Relaxed point defects in YSc3O6 (Ia-3)

Each is one defect in a periodic cell, named by the atoms that it adds and removes. Nearby atoms may have rearranged, and its site needn't be the most stable one. Unless it was free, the lattice is the bulk crystal's, which may come from another functional.

One interstitial Zn atom (O48Sc24Y8Zn), relaxed in r2SCAN with the lattice free:
81
Lattice="-10.0728 -0.0323 0.0322 -0.0322 -10.0728 0.0322 -0.0323 -0.0323 10.0728" pbc="T T T"
Sc -2.55 -7.891 0.038
Y -0.04 -5.063 0.034
Sc -7.589 -7.278 0.08
Sc -2.538 -2.857 0.058
Sc -7.595 -2.267 0.233
O -6.557 -8.779 1.049
O -3.589 -6.38 1.041
O -1.493 -1.348 1.033
O -8.61 -3.772 1.108
O -4.044 -3.565 1.337
O -6.044 -1.507 1.328
O -1.047 -8.612 1.351
O -9.084 -6.579 1.389
O -3.742 -9.075 1.504
O -6.399 -6.094 1.519
O -1.363 -4.033 1.518
O -8.754 -1.076 1.552
Sc -5.055 -7.572 2.224
Sc -0.054 -2.539 2.217
Sc -2.23 -10.077 2.544
Sc -2.869 -5.067 2.544
Sc -7.265 -10.058 2.555
Sc -7.907 -5.119 2.565
Sc -5.013 -2.533 2.838
Sc -0.044 -7.572 2.863
O -6.386 -4.027 3.535
O -3.704 -1.038 3.537
O -8.773 -9.083 3.6
O -1.357 -6.069 3.583
O -6.088 -8.598 3.731
O -4.052 -6.533 3.736
O -1.023 -1.506 3.718
O -9.095 -3.596 3.76
O -1.51 -8.764 4.046
O -3.574 -3.723 4.022
O -6.53 -1.332 3.98
O -8.615 -6.398 4.07
Sc -7.545 -2.836 4.854
Sc -7.583 -7.898 5.039
Sc -2.55 -7.253 5.049
Sc -2.529 -2.215 4.997
Y -5.059 -10.082 5.053
Y -10.1 -5.088 5.108
Y -5.066 -5.04 5.066
Y -10.058 -0.054 5.06
O -3.575 -8.759 6.082
O -6.558 -6.388 6.071
O -1.558 -3.736 6.089
O -8.482 -1.355 6.138
O -3.986 -1.512 6.344
O -9.077 -8.596 6.412
O -1.071 -6.548 6.393
O -6.144 -3.464 6.368
O -1.334 -1.026 6.52
O -6.382 -9.04 6.556
O -3.756 -6.078 6.551
O -8.798 -4.01 6.684
Sc -5.035 -7.583 7.259
Sc -0.239 -2.577 7.279
Sc -2.876 -10.068 7.577
Sc -7.887 -9.915 7.571
Sc -7.318 -5.294 7.621
Sc -2.255 -5.109 7.583
Zn -7.586 -2.568 7.58
Sc -4.86 -2.527 7.848
Sc -0.096 -7.593 7.901
O -6.374 -1.125 8.476
O -1.375 -9.099 8.609
O -8.822 -6.168 8.636
O -3.765 -4.077 8.608
O -4.06 -8.629 8.767
O -6.127 -6.613 8.78
O -1.114 -3.592 8.784
O -9.028 -1.672 8.792
O -6.69 -3.78 9.022
O -3.541 -1.368 9.039
O -8.646 -8.82 9.122
O -1.556 -6.417 9.078
Y -5.114 -5.082 10.1
Y -0.033 -0.064 10.062
Y -5.072 -0.048 10.052
